Relaxed point defects in Bi12GeO20 (I23)

Each is one defect in a periodic cell, named by the atoms that it adds and removes. Nearby atoms may have rearranged, and its site needn't be the most stable one. Unless it was free, the lattice is the bulk crystal's, which may come from another functional.

One O vacancy (Bi24Ge2O39, charge +2), loosely relaxed in r2SCAN:
65
Lattice="0 0 -10.1914 0 10.1914 0 10.1914 0 0" pbc="T T T"
O 3.711 2.513 -10.139
O 6.462 7.597 -10.065
Bi 8.381 3.202 -9.989
Bi 1.824 6.974 -10.049
O 9.298 9.348 -8.965
O 2.499 5.15 -8.93
O 7.575 5.019 -8.844
Bi 6.971 0.146 -8.367
Bi 4.888 3.229 -8.399
Bi 3.345 9.926 -8.38
Bi 5.262 6.825 -8.332
O 8.09 2.049 -8.148
O 2.046 8.09 -8.146
O 5.149 1.266 -7.694
O 0.056 3.711 -7.682
O 10.025 6.44 -7.703
O 4.989 8.801 -7.631
O 3.051 3.052 -7.144
O 7.088 7.116 -7.08
Bi 1.797 4.888 -6.968
Bi 0.204 8.381 -6.993
Bi 8.297 5.268 -6.873
Bi 9.927 1.811 -6.849
O 2.513 0.058 -6.482
O 7.651 10.117 -6.405
O 6.131 4.082 -6.156
O 4.039 6.131 -6.114
Bi 3.227 1.799 -5.307
O 8.801 2.561 -5.205
O 1.35 7.575 -5.175
Bi 6.861 8.377 -5.235
Ge 5.095 5.095 -5.102
O 1.262 2.501 -5.047
Bi 6.823 1.863 -4.933
O 8.784 7.623 -4.87
Bi 3.323 8.299 -4.929
O 4.082 4.041 -4.065
O 6.131 6.131 -4.068
O 2.493 10.026 -3.755
O 7.597 0.132 -3.732
Bi 1.862 5.265 -3.368
Bi 0 8.373 -3.427
Bi 8.376 4.96 -3.332
Bi 0.144 1.826 -3.222
O 7.114 3.116 -3.107
O 3.114 7.091 -3.08
O 5.019 1.353 -2.622
O 0.131 6.465 -2.596
O 5.327 8.783 -2.577
O 10.115 3.789 -2.54
O 2.047 2.049 -2.106
Bi 5.265 3.326 -1.898
Bi 6.767 0.001 -1.825
Bi 3.201 0.21 -1.816
Bi 4.959 6.864 -1.817
O 8.703 8.703 -1.493
O 2.562 4.99 -1.393
O 7.618 5.33 -1.414
O 9.348 1.23 -0.893
O 1.232 9.307 -0.838
Ge 9.769 9.769 -0.425
Bi 1.811 3.348 -0.268
O 6.438 2.495 -0.169
O 3.789 7.653 -0.077
Bi 8.372 6.769 -0.003

One Bi vacancy (Bi23Ge2O40, charge -3), loosely relaxed in r2SCAN:
65
Lattice="0 0 -10.1914 0 10.1914 0 10.1914 0 0" pbc="T T T"
Ge 10.161 10.145 -10.167
O 6.497 7.622 -10.098
O 3.753 2.534 -10.022
Bi 8.42 3.136 -10.033
Bi 1.828 6.879 -9.988
O 1.084 0.983 -9.233
O 9.25 9.036 -9.097
O 7.662 4.976 -8.861
O 2.542 5.188 -8.824
Bi 6.955 0.19 -8.393
Bi 4.943 3.323 -8.351
Bi 5.276 6.917 -8.393
Bi 3.234 10.114 -8.37
O 8.186 1.999 -8.18
O 2.023 8.231 -8.208
O 5.257 1.365 -7.655
O 0.078 3.729 -7.68
O 10.079 6.456 -7.655
O 4.988 8.865 -7.69
O 7.082 7.105 -7.095
O 3.199 3.118 -7.048
Bi 0.169 8.408 -6.961
Bi 1.821 4.846 -6.855
Bi 8.339 5.255 -6.899
Bi 9.998 1.863 -6.72
O 2.523 0.172 -6.429
O 7.62 10.107 -6.424
O 6.129 4.108 -6.166
O 4.043 6.134 -6.151
O 8.648 2.72 -5.312
O 1.243 2.827 -5.229
O 1.357 7.64 -5.226
Bi 6.894 8.34 -5.239
Bi 3.097 1.924 -5.106
Ge 5.089 5.111 -5.122
O 8.855 7.682 -5.002
Bi 6.82 1.818 -4.875
Bi 3.315 8.296 -4.93
O 4.101 4.046 -4.084
O 6.1 6.174 -4.107
O 7.633 0.089 -3.748
O 2.521 9.985 -3.741
Bi 10.054 8.542 -3.271
Bi 8.524 4.69 -3.226
Bi 1.695 5.174 -3.239
O 3.128 7.015 -3.155
O 7.08 3.03 -3.035
O 5.054 1.24 -2.571
O 0.166 6.591 -2.568
O 5.232 8.761 -2.586
O 2.463 2.181 -2.161
O 0.021 3.946 -2.158
O 8.253 8.235 -1.989
Bi 4.93 6.806 -1.918
Bi 3.22 0.187 -1.824
Bi 5.153 3.2 -1.817
Bi 6.931 10.003 -1.782
O 7.571 5.225 -1.416
O 2.6 5.021 -1.332
O 0.971 9.205 -1.117
O 8.937 0.951 -0.79
Bi 1.763 3.178 -0.388
Bi 8.426 6.852 -0.233
O 6.427 2.512 -0.116
O 3.772 7.587 -0.134

One Bi vacancy (Bi23Ge2O40, charge -2, atomic moments summing to 0.9 μB), loosely relaxed in r2SCAN:
65
Lattice="0 0 -10.1914 0 10.1914 0 10.1914 0 0" pbc="T T T"
Ge 10.148 10.155 -10.175
O 6.493 7.603 -10.118
O 3.779 2.53 -9.988
Bi 8.4 3.149 -10.048
Bi 1.826 6.885 -9.971
O 1.063 1.012 -9.259
O 9.236 9.048 -9.11
O 7.698 4.949 -8.876
O 2.547 5.186 -8.821
Bi 6.956 0.198 -8.408
Bi 5.26 6.923 -8.402
Bi 3.248 10.127 -8.355
Bi 4.955 3.333 -8.311
O 8.189 2.02 -8.191
O 2.031 8.241 -8.203
O 0.086 3.74 -7.686
O 10.085 6.46 -7.669
O 4.993 8.874 -7.701
O 5.268 1.369 -7.64
O 7.085 7.085 -7.12
O 3.199 3.119 -7.036
Bi 0.167 8.411 -6.966
Bi 8.367 5.249 -6.901
Bi 1.827 4.855 -6.849
Bi 9.998 1.876 -6.724
O 2.527 0.177 -6.414
O 7.625 10.11 -6.442
O 4.057 6.146 -6.159
O 6.125 4.098 -6.135
O 8.638 2.733 -5.328
Bi 6.9 8.328 -5.275
O 1.235 2.855 -5.222
O 1.354 7.636 -5.232
Bi 3.086 1.935 -5.091
Ge 5.083 5.122 -5.112
O 8.858 7.666 -5.026
Bi 3.309 8.308 -4.955
Bi 6.81 1.82 -4.903
O 4.059 4.077 -4.081
O 6.103 6.173 -4.092
O 7.616 0.075 -3.771
O 2.519 9.98 -3.735
Bi 10.061 8.526 -3.299
Bi 8.486 4.677 -3.244
Bi 1.722 5.18 -3.198
O 3.141 6.998 -3.178
O 7.062 3.027 -3.052
O 0.179 6.583 -2.567
O 5.227 8.745 -2.555
O 5.071 1.206 -2.542
O 2.503 2.197 -2.131
O 10.19 3.923 -2.139
O 8.256 8.223 -2.007
Bi 4.932 6.779 -1.9
Bi 3.2 0.171 -1.814
Bi 5.127 3.175 -1.809
Bi 6.923 9.98 -1.817
O 7.601 5.19 -1.4
O 2.619 5.028 -1.307
O 0.945 9.231 -1.141
O 8.879 0.967 -0.769
Bi 1.806 3.178 -0.33
Bi 8.435 6.87 -0.24
O 6.427 2.512 -0.115
O 3.77 7.587 -0.137

One Ge vacancy (Bi24GeO40, charge -4), loosely relaxed in r2SCAN:
65
Lattice="0 0 -10.1914 0 10.1914 0 10.1914 0 0" pbc="T T T"
Bi 8.438 3.171 -10.166
Bi 1.755 7.019 -10.164
O 3.765 2.6 -10.07
O 6.43 7.586 -10.079
O 1.406 1.4 -8.791
O 7.652 4.987 -8.824
O 2.549 5.199 -8.818
O 8.757 8.759 -8.759
Bi 7.018 0.03 -8.438
Bi 3.159 10.163 -8.444
O 8.338 1.856 -8.338
Bi 4.973 3.316 -8.346
Bi 5.221 6.88 -8.347
O 1.856 8.337 -8.336
O 5.004 8.826 -7.652
O 5.205 1.376 -7.643
O 0.128 3.759 -7.599
O 10.073 6.422 -7.585
Bi 10.165 1.749 -7.032
O 3.197 3.193 -7.001
O 6.987 6.978 -6.982
Bi 0.027 8.435 -7.022
Bi 1.85 4.965 -6.878
Bi 8.344 5.215 -6.881
O 2.601 0.125 -6.431
O 7.59 10.076 -6.429
O 6.126 4.064 -6.13
O 4.065 6.125 -6.129
Bi 3.315 1.851 -5.225
O 8.826 2.537 -5.199
O 1.366 7.652 -5.2
Bi 6.878 8.347 -5.222
Ge 5.098 5.097 -5.098
Bi 6.879 1.843 -4.978
O 1.372 2.549 -5.001
O 8.823 7.656 -4.99
Bi 3.312 8.342 -4.974
O 4.064 4.065 -4.071
O 6.127 6.127 -4.066
O 7.587 0.115 -3.766
O 2.606 10.072 -3.77
Bi 8.345 4.974 -3.312
Bi 1.843 5.222 -3.309
Bi 0.025 1.753 -3.173
O 6.981 3.211 -3.214
O 3.21 6.986 -3.21
Bi 10.166 8.446 -3.162
O 10.077 3.766 -2.607
O 0.114 6.432 -2.602
O 4.993 1.367 -2.542
O 5.206 8.821 -2.541
O 1.853 1.855 -1.856
Bi 5.22 3.313 -1.853
Bi 3.164 0.028 -1.757
Bi 4.974 6.879 -1.845
O 8.344 8.345 -1.848
Bi 7.026 10.168 -1.754
O 8.759 1.436 -1.441
O 2.538 4.998 -1.366
O 7.652 5.199 -1.37
O 1.433 8.758 -1.43
O 6.424 2.608 -0.122
O 3.767 7.587 -0.114
Bi 1.752 3.158 -0.026
Bi 8.446 7.032 -0.027

One interstitial O atom (Bi24Ge2O41, charge -2), loosely relaxed in r2SCAN:
67
Lattice="0 0 -10.1914 0 10.1914 0 10.1914 0 0" pbc="T T T"
O 3.818 2.62 -10.047
Bi 1.768 7.005 -10.016
O 6.497 7.678 -10.038
Bi 8.423 3.17 -9.75
O 1.531 0.847 -9.639
O 9.651 8.682 -9.351
O 9.169 1.035 -9.082
O 7.58 5.036 -8.814
O 2.507 5.203 -8.826
Bi 6.98 0.379 -8.358
Bi 5.29 6.922 -8.369
Bi 3.332 10.005 -8.403
Bi 4.985 3.328 -8.247
O 2.079 8.154 -8.122
O 7.722 2.445 -7.707
O 0.057 3.684 -7.744
O 10.06 6.392 -7.587
O 5.139 1.353 -7.543
O 5.06 8.823 -7.546
O 3.128 3.132 -7.086
O 7.089 7.075 -7.06
Bi 0.163 8.379 -6.999
Bi 9.814 1.794 -6.903
Bi 1.78 4.896 -6.897
Bi 8.288 5.258 -6.848
O 2.491 0.157 -6.495
O 7.768 10.119 -6.453
O 3.938 6.12 -6.062
O 6.041 4.118 -6.038
Bi 3.258 1.823 -5.279
Bi 6.9 8.403 -5.273
O 1.321 7.654 -5.205
O 1.342 2.621 -5.063
O 8.812 2.615 -5.098
Ge 5.009 5.149 -5.013
O 8.818 7.638 -4.988
Bi 6.843 1.891 -4.902
Bi 3.272 8.331 -4.94
O 6.059 6.224 -4.049
O 4.041 4.108 -3.936
O 7.585 0.112 -3.769
O 2.536 10.098 -3.765
Bi 0.179 1.778 -3.275
Bi 8.362 4.898 -3.266
Bi 1.84 5.238 -3.267
Bi 10.011 8.42 -3.199
O 7.079 3.087 -3.088
O 3.109 7.074 -3.111
O 5.021 1.345 -2.502
O 10.052 3.713 -2.487
O 0.084 6.433 -2.527
O 5.219 8.839 -2.536
O 2.05 2.068 -2.07
O 8.146 8.125 -2.019
Bi 3.167 0.16 -1.759
Bi 4.942 6.894 -1.847
Bi 6.966 10.019 -1.788
Bi 5.307 3.266 -1.736
O 9.324 0.656 -1.448
O 7.53 5.165 -1.377
O 2.532 4.996 -1.319
O 1.155 9.058 -1.2
Bi 8.415 6.85 -0.194
Bi 1.833 3.207 -0.141
O 3.765 7.669 -0.08
Ge 0.064 10.146 -0.051
O 6.501 2.406 -0.033

One interstitial O atom (Bi24Ge2O41, charge -1, atomic moments summing to 0.9 μB), loosely relaxed in r2SCAN:
67
Lattice="0 0 -10.1914 0 10.1914 0 10.1914 0 0" pbc="T T T"
O 6.501 7.708 -10.057
O 3.796 2.61 -10.046
Bi 1.795 6.97 -10.019
Bi 8.364 3.28 -9.799
O 1.516 0.862 -9.549
O 9.62 8.724 -9.319
O 9.112 1.077 -9.234
O 7.543 5.083 -8.797
O 2.507 5.185 -8.821
Bi 6.927 0.389 -8.361
Bi 5.312 6.934 -8.378
Bi 3.344 9.997 -8.408
Bi 4.914 3.346 -8.231
O 2.086 8.149 -8.146
O 7.758 2.435 -7.723
O 0.051 3.709 -7.725
O 10.073 6.396 -7.603
O 5.114 1.37 -7.53
O 5.078 8.833 -7.549
O 3.074 3.113 -7.051
O 7.104 7.097 -7.07
Bi 9.787 1.796 -6.974
Bi 0.189 8.379 -6.999
Bi 1.758 4.922 -6.893
Bi 8.284 5.287 -6.839
O 2.514 0.119 -6.49
O 7.767 10.127 -6.475
O 3.957 6.119 -6.063
O 6.067 4.112 -6.038
Bi 3.276 1.772 -5.276
Bi 6.907 8.413 -5.288
O 1.343 7.608 -5.213
O 8.872 2.503 -5.066
O 1.323 2.519 -5.015
Ge 5.025 5.138 -5.016
O 8.823 7.624 -5.014
Bi 6.857 1.876 -4.881
Bi 3.292 8.298 -4.95
O 6.068 6.216 -4.043
O 4.041 4.1 -3.949
O 7.601 0.098 -3.756
O 2.524 10.08 -3.77
Bi 0.196 1.801 -3.271
Bi 1.871 5.234 -3.273
Bi 8.35 4.912 -3.248
Bi 10.026 8.376 -3.244
O 7.086 3.082 -3.078
O 3.115 7.072 -3.094
O 5.024 1.321 -2.495
O 10.059 3.711 -2.509
O 0.093 6.415 -2.544
O 5.219 8.823 -2.536
O 2.045 2.042 -2.057
O 8.181 8.156 -2.013
Bi 3.168 0.137 -1.771
Bi 4.957 6.87 -1.846
Bi 6.912 9.991 -1.797
Bi 5.28 3.255 -1.741
O 9.361 0.827 -1.386
O 2.541 4.986 -1.313
O 7.555 5.158 -1.346
O 1.114 9.096 -1.211
Bi 8.432 6.896 -0.175
Bi 1.811 3.203 -0.137
O 3.776 7.652 -0.092
O 6.465 2.456 -0.014
Ge 0.103 10.144 -0.014

One interstitial Bi atom (Bi25Ge2O40, charge +5), loosely relaxed in r2SCAN:
67
Lattice="0 0 -10.1914 0 10.1914 0 10.1914 0 0" pbc="T T T"
Ge 10.028 10.064 -10.165
Bi 1.798 6.882 -9.991
O 3.675 2.534 -9.861
O 8.751 9.058 -9.277
O 7.826 5.108 -9.119
O 0.845 0.726 -8.989
O 2.641 5.211 -8.761
Bi 6.917 0.757 -8.59
Bi 3.544 0.246 -8.516
Bi 5.049 7.185 -8.515
Bi 4.789 3.616 -8.279
O 2.522 8.131 -8.208
O 5.318 9.229 -8.18
O 8.176 2.543 -7.964
O 9.937 6.863 -7.701
O 5.165 1.607 -7.613
O 0.234 3.907 -7.56
Bi 8.451 8.222 -7.272
Bi 8.323 4.832 -7.114
O 6.891 6.957 -7.132
Bi 10.058 1.957 -6.855
O 3.129 3.26 -6.887
Bi 1.128 8.921 -6.893
Bi 1.956 5.106 -6.768
O 7.844 10.139 -6.709
O 2.76 0.145 -6.513
O 6.172 4.04 -6.141
O 4.072 6.108 -6.038
O 1.553 7.706 -5.226
O 8.866 7.844 -5.175
Bi 3.336 1.923 -5.122
O 8.838 2.569 -5.091
Ge 5.135 5.05 -5.086
Bi 6.865 1.815 -4.958
O 1.343 2.504 -4.868
Bi 3.534 8.241 -4.656
Bi 6.845 8.217 -4.422
O 4.134 3.973 -4.049
O 6.169 6.037 -3.989
O 7.493 0.143 -3.68
O 2.504 9.962 -3.694
Bi 8.352 4.73 -3.485
Bi 10.167 8.323 -3.33
Bi 0.141 1.689 -3.199
O 6.964 3.011 -3.154
Bi 1.772 5.108 -3.234
O 3.011 6.968 -3.024
O 0.031 6.334 -2.697
O 5.235 8.595 -2.639
O 9.997 3.634 -2.478
O 8 8.063 -2.474
O 4.944 1.157 -2.368
O 1.941 1.908 -1.864
Bi 5.194 3.185 -1.833
Bi 4.886 6.657 -1.771
Bi 3.124 0.056 -1.723
Bi 6.821 9.975 -1.707
O 7.606 5.027 -1.522
O 2.427 4.936 -1.24
O 8.99 0.919 -0.967
O 0.793 8.985 -1.021
Bi 8.337 6.791 -0.469
O 3.702 7.643 -0.254
O 6.449 2.588 -0.093
Bi 1.734 3.232 -0.064
Bi 8.415 3.348 -0.114
O 6.37 7.448 -0.116

One interstitial Bi atom (Bi25Ge2O40, charge +3), loosely relaxed in r2SCAN:
67
Lattice="0 0 -10.1914 0 10.1914 0 10.1914 0 0" pbc="T T T"
O 3.721 2.521 -10.129
O 6.504 7.654 -10.139
Bi 8.394 3.267 -10.036
Bi 1.833 6.914 -10.038
O 1.047 1.042 -9.196
O 9.178 9.141 -9.201
O 7.628 4.968 -8.887
O 2.606 5.218 -8.881
Bi 4.923 3.285 -8.467
Bi 5.299 6.901 -8.47
Bi 6.932 0.172 -8.302
Bi 3.293 10.019 -8.311
O 8.164 2.035 -8.15
O 2.053 8.165 -8.169
O 0.121 3.756 -7.791
O 10.113 6.435 -7.795
O 5.206 1.382 -7.587
O 5.022 8.808 -7.6
O 3.028 3.103 -7.22
O 7.205 7.086 -7.234
Bi 10.068 1.815 -7.014
Bi 1.796 4.968 -6.965
Bi 8.45 5.222 -6.974
Bi 0.158 8.379 -7.024
O 2.52 0.115 -6.384
O 7.71 10.066 -6.38
O 6.173 4.112 -6.147
O 4.049 6.08 -6.149
Bi 3.218 1.999 -5.403
Bi 7.008 8.175 -5.412
O 8.942 2.754 -5.298
O 1.281 7.454 -5.299
Bi 6.98 2.178 -5.159
Ge 5.11 5.098 -5.086
Bi 3.238 8.038 -5.144
O 1.292 2.626 -5.004
O 8.933 7.553 -5.007
O 4.104 4.017 -4.091
O 6.118 6.182 -4.097
Bi 5.136 0.002 -3.974
O 2.884 9.922 -3.567
O 7.344 0.269 -3.539
Bi 0.085 1.834 -3.291
Bi 8.395 5.023 -3.305
Bi 1.843 5.166 -3.305
Bi 10.136 8.351 -3.296
O 7.043 3.235 -3.246
O 3.171 6.968 -3.232
O 10.032 3.753 -2.524
O 0.193 6.433 -2.527
O 4.873 1.359 -2.385
O 5.338 8.844 -2.366
O 1.858 1.971 -1.977
O 8.364 8.208 -1.978
Bi 5.307 3.358 -1.873
Bi 4.92 6.834 -1.874
Bi 3.016 0.213 -1.5
Bi 7.219 9.96 -1.475
O 2.602 4.975 -1.363
O 7.63 5.204 -1.363
O 9.169 0.985 -1.082
O 1.061 9.193 -1.084
O 6.442 2.547 -0.149
Bi 1.78 3.308 -0.141
Bi 8.449 6.87 -0.142
O 3.784 7.637 -0.147
Ge 0.022 10.185 -0.008

One interstitial Bi atom (Bi25Ge2O40, charge +4, atomic moments summing to 0.9 μB), loosely relaxed in r2SCAN:
67
Lattice="0 0 -10.1914 0 10.1914 0 10.1914 0 0" pbc="T T T"
Bi 1.799 6.889 -10.005
O 3.661 2.512 -9.87
O 8.81 9.09 -9.44
O 0.861 0.812 -9.053
O 7.849 5.145 -9.093
O 2.608 5.21 -8.775
Bi 6.924 0.754 -8.55
Bi 3.545 0.163 -8.481
Bi 5.061 7.126 -8.449
Bi 4.763 3.592 -8.291
O 2.506 8.111 -8.193
O 8.165 2.556 -8.006
O 5.325 9.163 -8.04
O 5.153 1.593 -7.613
O 0.223 3.873 -7.579
O 10.018 6.864 -7.621
Bi 8.347 8.204 -7.302
Bi 8.296 4.833 -7.079
O 6.824 6.81 -7.009
Bi 10.038 1.917 -6.863
O 3.111 3.262 -6.905
Bi 1.042 8.838 -6.907
Bi 1.889 5.098 -6.793
O 7.829 0.119 -6.645
O 2.737 0.12 -6.511
O 6.146 4.033 -6.157
O 4.047 6.116 -6.033
Bi 3.318 1.908 -5.151
O 1.537 7.7 -5.198
O 8.815 2.592 -5.118
Ge 5.118 5.05 -5.098
O 8.844 7.798 -5.144
Bi 6.864 1.772 -4.976
O 1.332 2.5 -4.903
Bi 3.525 8.252 -4.666
Bi 6.837 8.179 -4.411
O 4.133 3.966 -4.057
O 6.148 6.021 -3.977
O 7.519 0.127 -3.69
O 2.524 9.975 -3.696
Bi 8.351 4.718 -3.479
Bi 10.154 8.324 -3.386
Bi 0.134 1.686 -3.195
Bi 1.788 5.119 -3.237
O 7.004 2.991 -3.133
O 3.048 6.971 -3.023
O 0.054 6.356 -2.698
O 5.255 8.609 -2.614
O 10.024 3.651 -2.505
O 7.994 8.061 -2.453
O 4.975 1.163 -2.368
O 1.938 1.907 -1.878
Bi 5.225 3.187 -1.849
Bi 3.114 0.051 -1.711
Bi 4.899 6.679 -1.738
Bi 6.844 10.011 -1.709
O 7.612 5.049 -1.514
O 2.426 4.944 -1.242
O 9.065 0.997 -1.075
O 0.907 9.077 -1.071
Bi 8.359 6.84 -0.471
O 3.705 7.658 -0.234
O 6.459 2.598 -0.088
Bi 1.723 3.211 -0.067
Bi 8.415 3.383 -0.086
O 6.388 7.454 -0.052
Ge 10.068 10.121 -0.047

One interstitial Bi atom (Bi25Ge2O40, charge +2, atomic moments summing to 0.8 μB), loosely relaxed in r2SCAN:
67
Lattice="0 0 -10.1914 0 10.1914 0 10.1914 0 0" pbc="T T T"
O 3.724 2.53 -10.114
O 6.503 7.65 -10.115
Bi 8.408 3.255 -10.033
Bi 1.815 6.93 -10.039
O 1.045 1.041 -9.199
O 9.171 9.144 -9.206
O 7.637 4.951 -8.883
O 2.598 5.239 -8.883
Bi 4.938 3.292 -8.463
Bi 5.282 6.897 -8.462
Bi 6.946 0.16 -8.322
Bi 3.276 10.031 -8.328
O 2.04 8.174 -8.157
O 8.186 2.018 -8.144
O 0.13 3.76 -7.783
O 10.1 6.436 -7.781
O 5.219 1.385 -7.595
O 5.004 8.809 -7.606
O 3.034 3.13 -7.239
O 7.18 7.056 -7.235
Bi 10.087 1.827 -6.984
Bi 1.798 4.977 -6.966
Bi 8.438 5.219 -6.967
Bi 0.144 8.373 -6.989
O 2.498 0.165 -6.416
O 7.722 10.017 -6.412
O 6.152 4.104 -6.139
O 4.07 6.082 -6.144
Bi 3.225 2.034 -5.4
Bi 6.997 8.149 -5.393
O 8.991 2.757 -5.251
O 1.242 7.459 -5.255
Bi 6.992 2.149 -5.188
Bi 3.243 8.061 -5.173
Ge 5.11 5.094 -5.07
O 1.299 2.68 -4.994
O 8.933 7.507 -5.006
Bi 5.131 0.004 -4.083
O 4.092 4.027 -4.071
O 6.128 6.157 -4.07
O 7.383 0.184 -3.6
O 2.857 10 -3.614
Bi 0.115 1.84 -3.298
Bi 8.389 4.983 -3.305
Bi 1.841 5.2 -3.306
Bi 10.109 8.348 -3.302
O 7.038 3.195 -3.247
O 3.188 6.991 -3.245
O 10.041 3.748 -2.5
O 0.189 6.441 -2.507
O 4.924 1.301 -2.307
O 5.303 8.886 -2.313
O 1.898 1.994 -1.978
O 8.325 8.181 -1.984
Bi 5.3 3.318 -1.873
Bi 4.928 6.869 -1.873
Bi 3.053 0.206 -1.539
Bi 7.181 9.967 -1.527
O 2.588 4.996 -1.359
O 7.64 5.185 -1.358
O 9.178 1.001 -1.087
O 1.046 9.181 -1.086
O 6.453 2.55 -0.134
Bi 1.783 3.307 -0.148
Bi 8.445 6.875 -0.149
O 3.766 7.643 -0.144
Ge 0.017 10.187 -0.016

One interstitial Ge atom (Bi24Ge3O40, charge +4), loosely relaxed in r2SCAN:
67
Lattice="0 0 -10.1914 0 10.1914 0 10.1914 0 0" pbc="T T T"
Bi 8.415 3.261 -10.156
Ge 9.997 10.014 -10.076
Bi 1.812 6.913 -10
O 3.718 2.527 -9.919
O 8.791 9.012 -9.07
O 7.847 5.11 -9.048
O 0.857 0.693 -8.948
O 2.654 5.199 -8.803
Bi 6.905 0.499 -8.579
Bi 3.475 0.142 -8.462
Bi 5.158 7.099 -8.502
Bi 4.909 3.488 -8.298
O 2.394 8.128 -8.189
O 8.178 2.287 -8.071
O 5.193 9.112 -8.015
O 5.183 1.504 -7.59
O 0.177 3.966 -7.591
O 9.749 6.995 -7.638
Ge 8.461 8.249 -7.274
O 7.057 7.125 -7.204
Bi 8.436 5.19 -7.043
Bi 10.031 1.997 -6.902
O 3.143 3.207 -6.937
Bi 0.987 8.902 -6.85
Bi 2.038 5.071 -6.802
O 7.811 9.87 -6.755
O 2.701 0.112 -6.473
O 6.21 4.068 -6.13
O 4.101 6.107 -6.118
O 8.864 7.897 -5.309
O 1.52 7.685 -5.206
Bi 3.336 1.911 -5.136
O 8.849 2.588 -5.114
Ge 5.142 5.068 -5.107
Bi 6.866 1.898 -4.991
O 1.367 2.545 -4.841
Bi 3.501 8.284 -4.679
Bi 6.873 8.294 -4.618
O 4.112 4.008 -4.085
O 6.148 6.105 -4.041
O 7.507 0.161 -3.753
O 2.499 9.993 -3.694
Bi 8.345 4.764 -3.422
Bi 10.101 8.33 -3.359
Bi 1.779 5.127 -3.261
Bi 0.163 1.722 -3.207
O 6.968 3.021 -3.148
O 3.024 6.98 -3.038
O 0.018 6.35 -2.712
O 5.165 8.666 -2.668
O 10.015 3.659 -2.477
O 7.964 8.05 -2.548
O 4.935 1.198 -2.384
O 1.949 1.927 -1.872
Bi 5.212 3.209 -1.8
Bi 4.905 6.722 -1.815
Bi 6.823 9.955 -1.79
Bi 3.148 0.089 -1.729
O 7.588 5.041 -1.469
O 2.459 4.934 -1.279
O 0.728 8.944 -0.971
O 8.944 0.875 -0.857
Bi 8.342 6.781 -0.418
O 3.733 7.643 -0.214
O 6.423 2.593 -0.05
Bi 1.784 3.266 -0.067
O 6.401 7.528 -0.12

One interstitial Ge atom (Bi24Ge3O40, charge +2), loosely relaxed in r2SCAN:
67
Lattice="0 0 -10.1914 0 10.1914 0 10.1914 0 0" pbc="T T T"
Ge 0.016 0.003 -10.174
O 3.761 2.469 -10.085
Bi 8.405 3.246 -10.063
Bi 1.87 6.827 -10.06
O 6.465 7.665 -10.114
O 1.099 1.021 -9.193
O 9.188 9.19 -9.103
O 7.644 4.941 -8.855
O 2.651 5.165 -8.841
Bi 6.982 0.207 -8.41
Bi 4.914 3.275 -8.384
Bi 5.247 6.848 -8.449
Bi 3.34 10.001 -8.4
O 8.242 1.987 -8.214
O 2.111 8.122 -8.217
O 0.145 3.801 -7.711
O 10.111 6.407 -7.695
O 5.228 1.33 -7.644
O 5.034 8.779 -7.629
O 3.096 3.071 -7.106
O 7.077 6.989 -7.114
Bi 0.3 8.367 -7.081
Bi 10.113 1.857 -6.962
Bi 1.878 4.941 -6.902
Bi 8.419 5.182 -6.933
O 2.528 0.084 -6.473
O 7.498 10.047 -6.37
O 4.102 6.155 -6.157
O 6.139 4.063 -6.139
Bi 6.475 8.092 -5.391
Bi 3.271 1.809 -5.285
O 8.776 2.597 -5.293
O 1.258 7.585 -5.202
Ge 5.084 5.094 -5.125
Ge 8.871 9.91 -5.065
O 1.329 2.575 -5.012
Bi 6.744 2.118 -4.945
O 8.57 8.061 -4.854
Bi 3.185 8.353 -4.921
O 6.163 6.165 -4.161
O 4.097 4.078 -4.054
O 7.631 0.3 -3.754
O 2.496 10.084 -3.724
Bi 8.423 5.014 -3.262
Bi 1.89 5.207 -3.266
Bi 0.2 1.834 -3.243
O 7.064 3.263 -3.133
O 3.049 7.122 -3.054
Bi 0.092 8.37 -2.957
O 5.007 1.401 -2.606
O 5.278 8.848 -2.597
O 10.087 3.781 -2.528
O 0.187 6.379 -2.389
O 2.035 2.024 -2.013
Bi 4.95 6.914 -1.856
O 8.348 8.263 -1.896
Bi 3.34 0.225 -1.818
Bi 5.25 3.33 -1.81
Bi 7.007 10.002 -1.784
O 2.636 4.945 -1.327
O 7.659 5.253 -1.335
O 9.179 0.999 -1.046
O 1.044 9.112 -0.993
O 6.462 2.498 -0.135
Bi 1.812 3.212 -0.143
Bi 8.42 6.923 -0.1
O 3.796 7.632 -0.128
